Relaxed structures from a DFT study of CpH adsorbed on bare Mo(110)

They can include metastable forms and reference structures, such as a clean host or a free molecule. Learned potentials proposed many of the starting structures, and made any amorphous part.

A slab (C5H6Mo64), relaxed in r2SCAN+rVV10 with the first 32 atoms held:
75
Lattice="10.8912 0 0 -3.6304 10.2683 0 0 0 28" pbc="T T F"
Mo 0.908 1.284 5
Mo 3.63 1.284 5
Mo 6.353 1.284 5
Mo 9.076 1.284 5
Mo 0 3.851 5
Mo 2.723 3.851 5
Mo 5.446 3.851 5
Mo 8.168 3.851 5
Mo -0.908 6.418 5
Mo 1.815 6.418 5
Mo 4.538 6.418 5
Mo 7.261 6.418 5
Mo -1.815 8.985 5
Mo 0.908 8.985 5
Mo 3.63 8.985 5
Mo 6.353 8.985 5
Mo 0 0 7.223
Mo 2.723 0 7.223
Mo 5.446 0 7.223
Mo 8.168 0 7.223
Mo -0.908 2.567 7.223
Mo 1.815 2.567 7.223
Mo 4.538 2.567 7.223
Mo 7.261 2.567 7.223
Mo -1.815 5.134 7.223
Mo 0.908 5.134 7.223
Mo 3.63 5.134 7.223
Mo 6.353 5.134 7.223
Mo -2.723 7.701 7.223
Mo 0 7.701 7.223
Mo 2.723 7.701 7.223
Mo 5.446 7.701 7.223
Mo 0.905 1.286 9.442
Mo 3.618 1.292 9.447
Mo 2.718 3.851 9.448
Mo 4.541 6.416 9.442
Mo 0.916 8.997 9.431
Mo 3.643 8.976 9.447
Mo 6.355 8.98 9.448
Mo 6.356 1.288 9.459
Mo 9.071 1.282 9.458
Mo 0.009 3.842 9.454
Mo 5.446 3.845 9.458
Mo 8.169 3.852 9.471
Mo -0.909 6.415 9.457
Mo 1.794 6.433 9.475
Mo 7.25 6.423 9.454
Mo -1.794 8.97 9.475
Mo 5.468 0.032 11.539
Mo 9.979 2.546 11.595
Mo 1.816 2.552 11.593
Mo 4.522 2.568 11.583
Mo 7.266 2.575 11.592
Mo 0.902 5.093 11.588
Mo 3.633 5.116 11.577
Mo 6.335 5.123 11.595
Mo 9.065 5.118 11.552
Mo 2.74 7.639 11.612
Mo 5.431 7.697 11.593
Mo 8.131 7.682 11.588
Mo -0.972 10.264 11.611
Mo 4.544 10.253 11.583
Mo 7.243 10.265 11.577
Mo 0.002 7.704 11.825
C 1.456 7.795 13.665
C -0.397 9.106 13.663
H 1.636 10.015 13.74
C 0.317 6.91 13.897
H 2.461 7.393 13.89
C -0.853 7.737 13.896
H -1.112 9.92 13.888
H 0.374 5.87 14.207
H -1.853 7.445 14.206
C 1.039 9.172 14.156
H 1.125 9.295 15.248

A slab (C5H6Mo64), relaxed in r2SCAN+rVV10 with the first 32 atoms held:
75
Lattice="10.8912 0 0 -3.6304 10.2683 0 0 0 28" pbc="T T F"
Mo 0.908 1.284 5
Mo 3.63 1.284 5
Mo 6.353 1.284 5
Mo 9.076 1.284 5
Mo 0 3.851 5
Mo 2.723 3.851 5
Mo 5.446 3.851 5
Mo 8.168 3.851 5
Mo -0.908 6.418 5
Mo 1.815 6.418 5
Mo 4.538 6.418 5
Mo 7.261 6.418 5
Mo -1.815 8.985 5
Mo 0.908 8.985 5
Mo 3.63 8.985 5
Mo 6.353 8.985 5
Mo 0 0 7.223
Mo 2.723 0 7.223
Mo 5.446 0 7.223
Mo 8.168 0 7.223
Mo -0.908 2.567 7.223
Mo 1.815 2.567 7.223
Mo 4.538 2.567 7.223
Mo 7.261 2.567 7.223
Mo -1.815 5.134 7.223
Mo 0.908 5.134 7.223
Mo 3.63 5.134 7.223
Mo 6.353 5.134 7.223
Mo -2.723 7.701 7.223
Mo 0 7.701 7.223
Mo 2.723 7.701 7.223
Mo 5.446 7.701 7.223
Mo 6.35 1.288 9.446
Mo 2.709 3.829 9.424
Mo -0.913 6.419 9.445
Mo 1.811 6.415 9.448
Mo 4.531 6.424 9.449
Mo 3.631 8.99 9.448
Mo 6.368 9.005 9.424
Mo 0.907 1.284 9.461
Mo 3.638 1.278 9.464
Mo 9.071 1.288 9.456
Mo -0.006 3.853 9.456
Mo 5.439 3.858 9.464
Mo 8.156 3.859 9.458
Mo 7.252 6.421 9.463
Mo -1.808 8.98 9.464
Mo 0.927 8.97 9.473
Mo 0.005 0.004 11.566
Mo 2.72 0.002 11.602
Mo 8.151 0.023 11.564
Mo 4.546 2.54 11.592
Mo 1.811 2.557 11.565
Mo 7.255 2.567 11.583
Mo 9.979 2.57 11.587
Mo -1.817 5.139 11.583
Mo 0.877 5.141 11.563
Mo 3.617 5.115 11.613
Mo -2.693 7.703 11.59
Mo 0.01 7.693 11.583
Mo 5.455 7.712 11.612
Mo 1.825 10.261 11.584
Mo 6.368 5.126 11.668
Mo 2.809 7.639 11.747
H 6.543 4.947 13.734
C 4.296 5.098 13.723
C 3.415 6.298 13.678
C 5.695 7.039 13.714
C 4.276 7.496 13.676
C 5.678 5.578 14.123
H 2.484 6.299 14.236
H 3.983 8.374 14.242
H 3.909 4.236 14.262
H 6.391 7.679 14.25
H 5.858 5.457 15.202

A slab (C5H6Mo64), relaxed in r2SCAN+rVV10 with the first 32 atoms held:
75
Lattice="10.8912 0 0 -3.6304 10.2683 0 0 0 28" pbc="T T F"
Mo 0.908 1.284 5
Mo 3.63 1.284 5
Mo 6.353 1.284 5
Mo 9.076 1.284 5
Mo 0 3.851 5
Mo 2.723 3.851 5
Mo 5.446 3.851 5
Mo 8.168 3.851 5
Mo -0.908 6.418 5
Mo 1.815 6.418 5
Mo 4.538 6.418 5
Mo 7.261 6.418 5
Mo -1.815 8.985 5
Mo 0.908 8.985 5
Mo 3.63 8.985 5
Mo 6.353 8.985 5
Mo 0 0 7.223
Mo 2.723 0 7.223
Mo 5.446 0 7.223
Mo 8.168 0 7.223
Mo -0.908 2.567 7.223
Mo 1.815 2.567 7.223
Mo 4.538 2.567 7.223
Mo 7.261 2.567 7.223
Mo -1.815 5.134 7.223
Mo 0.908 5.134 7.223
Mo 3.63 5.134 7.223
Mo 6.353 5.134 7.223
Mo -2.723 7.701 7.223
Mo 0 7.701 7.223
Mo 2.723 7.701 7.223
Mo 5.446 7.701 7.223
Mo 3.634 1.28 9.442
Mo -0.004 3.84 9.436
Mo 2.71 3.84 9.446
Mo 1.839 6.419 9.448
Mo 7.266 6.417 9.443
Mo -1.815 8.987 9.442
Mo 3.634 8.993 9.45
Mo 0.914 1.278 9.461
Mo 6.353 1.282 9.455
Mo 9.076 1.282 9.465
Mo 5.434 3.863 9.458
Mo 8.166 3.853 9.454
Mo -0.895 6.413 9.46
Mo 4.536 6.418 9.461
Mo 0.914 8.978 9.461
Mo 6.354 8.982 9.461
Mo 2.743 0 11.591
Mo 5.449 0.013 11.578
Mo 8.175 0.014 11.592
Mo 1.826 2.533 11.57
Mo -0.909 2.568 11.572
Mo 4.553 2.571 11.577
Mo 7.266 2.557 11.596
Mo 6.374 5.149 11.586
Mo 9.054 5.131 11.578
Mo -2.704 7.701 11.588
Mo -0.046 7.733 11.605
Mo 2.74 7.731 11.629
Mo 5.472 7.696 11.559
Mo -3.628 10.263 11.591
Mo 0.914 5.131 11.67
Mo 3.642 5.101 11.725
C 1.11 6.791 13.504
H 3.082 7.975 13.616
C 2.18 4.73 13.8
C 0.878 5.365 13.798
C 3.229 5.746 13.834
H 0.314 7.474 13.858
C 2.524 7.075 14.027
H 2.327 3.726 14.182
H 0.03 4.991 14.356
H 4.136 5.553 14.401
H 2.471 7.379 15.082

A slab (C5H6Mo64), relaxed in rev-vdW-DF2 with the first 32 atoms held:
75
Lattice="10.9054 0 0 -3.6351 10.2817 0 0 0 28.0364" pbc="T T F"
Mo 0.909 1.286 5.007
Mo 3.635 1.286 5.007
Mo 6.361 1.286 5.007
Mo 9.088 1.286 5.007
Mo 0 3.856 5.007
Mo 2.727 3.856 5.007
Mo 5.453 3.856 5.007
Mo 8.179 3.856 5.007
Mo -0.909 6.426 5.007
Mo 1.817 6.426 5.007
Mo 4.544 6.426 5.007
Mo 7.27 6.426 5.007
Mo -1.817 8.997 5.007
Mo 0.909 8.997 5.007
Mo 3.635 8.997 5.007
Mo 6.361 8.997 5.007
Mo 0 0 7.232
Mo 2.727 0 7.232
Mo 5.453 0 7.232
Mo 8.179 0 7.232
Mo -0.909 2.57 7.232
Mo 1.817 2.57 7.232
Mo 4.544 2.57 7.232
Mo 7.27 2.57 7.232
Mo -1.817 5.141 7.232
Mo 0.909 5.141 7.232
Mo 3.635 5.141 7.232
Mo 6.361 5.141 7.232
Mo -2.727 7.711 7.232
Mo 0 7.711 7.232
Mo 2.727 7.711 7.232
Mo 5.453 7.711 7.232
Mo 0.915 9.005 9.443
Mo 0.907 1.287 9.453
Mo 3.622 1.294 9.458
Mo 6.365 1.289 9.468
Mo 9.082 1.284 9.468
Mo 0.008 3.847 9.464
Mo 5.454 3.85 9.468
Mo 2.721 3.856 9.459
Mo 8.18 3.857 9.479
Mo -0.909 6.426 9.468
Mo 1.795 6.442 9.486
Mo 4.546 6.425 9.453
Mo 7.259 6.43 9.464
Mo -1.794 8.98 9.486
Mo 3.648 8.987 9.458
Mo 6.363 8.992 9.459
Mo 5.476 0.032 11.548
Mo 1.82 2.554 11.608
Mo 4.528 2.573 11.597
Mo 7.276 2.579 11.606
Mo 9.992 2.551 11.608
Mo 0.901 5.1 11.598
Mo 3.638 5.123 11.592
Mo 6.344 5.13 11.608
Mo 9.078 5.127 11.568
Mo 2.743 7.65 11.625
Mo 5.437 7.708 11.608
Mo 8.143 7.691 11.598
Mo -0.972 10.277 11.624
Mo 4.552 10.267 11.597
Mo 7.252 10.279 11.591
Mo 0.002 7.715 11.848
C 1.467 7.815 13.687
C -0.392 9.13 13.685
H 1.65 10.045 13.743
C 0.325 6.927 13.928
H 2.48 7.412 13.913
C -0.849 7.758 13.928
H -1.11 9.951 13.911
H 0.384 5.883 14.247
H -1.853 7.465 14.246
C 1.051 9.198 14.171
H 1.144 9.332 15.27

A slab (C5H6Mo64), relaxed in vdW-DF2 with the first 32 atoms held:
75
Lattice="11.1831 0 0 -3.7277 10.5435 0 0 0 28.7504" pbc="T T F"
Mo 0.932 1.318 5.134
Mo 3.727 1.318 5.134
Mo 6.523 1.318 5.134
Mo 9.319 1.318 5.134
Mo 0 3.954 5.134
Mo 2.796 3.954 5.134
Mo 5.592 3.954 5.134
Mo 8.387 3.954 5.134
Mo -0.932 6.59 5.134
Mo 1.864 6.59 5.134
Mo 4.66 6.59 5.134
Mo 7.456 6.59 5.134
Mo -1.864 9.226 5.134
Mo 0.932 9.226 5.134
Mo 3.727 9.226 5.134
Mo 6.523 9.226 5.134
Mo 0 0 7.417
Mo 2.796 0 7.417
Mo 5.592 0 7.417
Mo 8.387 0 7.417
Mo -0.932 2.636 7.417
Mo 1.864 2.636 7.417
Mo 4.66 2.636 7.417
Mo 7.456 2.636 7.417
Mo -1.864 5.272 7.417
Mo 0.932 5.272 7.417
Mo 3.727 5.272 7.417
Mo 6.523 5.272 7.417
Mo -2.796 7.907 7.417
Mo 0 7.907 7.417
Mo 2.796 7.907 7.417
Mo 5.592 7.907 7.417
Mo 0.934 1.318 9.699
Mo 3.712 1.327 9.702
Mo 6.527 1.323 9.71
Mo 9.313 1.317 9.711
Mo 0.009 3.944 9.709
Mo 5.593 3.948 9.711
Mo 2.794 3.954 9.699
Mo 8.39 3.958 9.721
Mo -0.929 6.593 9.719
Mo 1.834 6.614 9.739
Mo 4.659 6.592 9.7
Mo 7.443 6.595 9.709
Mo -1.831 9.206 9.739
Mo 0.937 9.232 9.691
Mo 3.742 9.214 9.702
Mo 6.524 9.224 9.699
Mo 5.629 0.053 11.823
Mo 11.168 0 11.886
Mo 1.871 2.614 11.904
Mo 4.639 2.641 11.891
Mo 10.242 2.614 11.904
Mo 7.468 2.655 11.902
Mo 0.921 5.213 11.876
Mo 3.733 5.258 11.886
Mo 6.505 5.256 11.904
Mo 9.314 5.264 11.869
Mo 2.798 7.843 11.926
Mo 5.569 7.907 11.904
Mo 8.335 7.877 11.876
Mo -0.994 10.524 11.926
Mo 4.671 10.526 11.891
Mo 0.012 7.925 12.231
C 1.503 8.026 14.179
C -0.389 9.363 14.181
H 1.658 10.255 14.171
C 0.351 7.167 14.431
H 2.499 7.64 14.414
C -0.814 7.99 14.432
H -1.085 10.173 14.415
C 1.081 9.435 14.628
H 0.388 6.119 14.693
H -1.814 7.675 14.694
H 1.183 9.574 15.719
